Relaxed surfaces of BaV3O8 (P21/m)

Miller indices refer to the conventional cell with roughly a = 7.4 Å, b = 5.5 Å, c = 8.2 Å, beta = 107.1°. A slab's termination, or an adsorbate's site, needn't be the most stable one. Unless it was free, the lattice is the bulk crystal's, which may come from another functional.

A (001) slab (4 Ba, 32 O and 12 V atoms), relaxed in r2SCAN+U with the first 20 atoms held:
48
Lattice="5.5423 0 0 0 14.8728 0 0 0 23.3898" pbc="T T F"
V 1.386 4.789 9.01
O 1.386 6.545 8.975
V 1.386 12.226 9.01
O 1.386 13.981 8.975
V 1.386 0.862 9.38
V 1.386 8.298 9.38
O 4.157 6.351 9.896
O 4.157 13.788 9.896
O 4.157 3.249 10.354
O 4.157 10.685 10.354
O 1.386 4.188 10.533
O 1.386 11.624 10.533
O 1.386 1.085 10.991
O 1.386 8.521 10.991
V 4.157 6.575 11.508
V 4.157 14.011 11.508
O 4.157 0.891 11.912
V 4.157 2.647 11.877
O 4.157 8.328 11.912
V 4.157 10.083 11.877
O 4.159 2.397 6.612
O 4.154 9.835 6.61
Ba 4.156 6.787 7.556
Ba 4.159 14.225 7.556
V 4.156 2.897 8.142
O 2.794 4.337 8.112
O 5.52 4.337 8.113
V 4.157 10.333 8.141
O 2.794 11.773 8.114
O 5.52 11.773 8.112
O 2.785 1.495 8.656
O 5.526 1.491 8.658
O 2.788 8.927 8.658
O 5.528 8.93 8.656
O 0.018 5.946 12.227
O 2.758 5.941 12.234
O 0.016 13.38 12.23
O 2.756 13.379 12.231
V 1.387 4.541 12.746
V 1.386 11.977 12.746
O 0.022 3.1 12.772
O 2.748 3.099 12.776
O 0.022 10.537 12.773
O 2.748 10.536 12.774
Ba 1.387 0.65 13.331
Ba 1.385 8.088 13.332
O 1.381 5.037 14.277
O 1.385 12.474 14.278

A (001) slab with H added as an adsorbate (4 Ba, 1 H, 32 O and 12 V atoms, net moment 1 μB), relaxed in r2SCAN+U with the first 14 atoms held:
49
Lattice="5.5423 0 0 0 14.8728 0 0 0 23.3898" pbc="T T F"
O 4.159 2.397 6.612
O 4.154 9.835 6.611
Ba 4.156 6.787 7.557
Ba 4.159 14.225 7.557
V 4.156 2.897 8.143
O 2.794 4.337 8.113
O 5.52 4.337 8.114
V 4.157 10.333 8.142
O 2.794 11.773 8.115
O 5.52 11.773 8.113
O 2.785 1.495 8.657
O 5.526 1.491 8.659
O 2.788 8.927 8.659
O 5.528 8.93 8.657
O 1.384 14.05 8.536
O 1.385 6.608 8.585
V 1.383 12.286 8.931
V 1.386 4.834 8.957
V 1.386 0.819 9.294
V 1.387 8.26 9.312
O 4.165 6.56 10.073
O 4.155 13.876 10.06
O 4.161 3.078 10.397
O 4.072 10.698 10.39
H 3.354 11.361 10.394
O 1.386 4.402 10.519
O 1.47 11.854 10.5
O 1.388 0.862 10.938
O 1.388 8.37 10.951
V 4.162 6.639 11.723
V 4.181 14.041 11.707
V 4.163 2.658 11.975
V 4.187 10.136 12.158
O 4.174 0.867 12.329
O 2.759 5.947 12.384
O 0.031 5.96 12.389
O 4.144 8.307 12.418
O 0.039 13.367 12.382
O 2.795 13.365 12.408
O 0.04 3.169 12.792
O 2.74 3.162 12.79
V 1.39 4.602 12.877
O 0.171 10.562 12.875
O 2.757 10.624 12.989
V 1.41 12.05 13.003
Ba 1.4 0.741 13.362
Ba 1.407 8.159 13.386
O 1.394 4.955 14.438
O 1.374 12.561 14.52
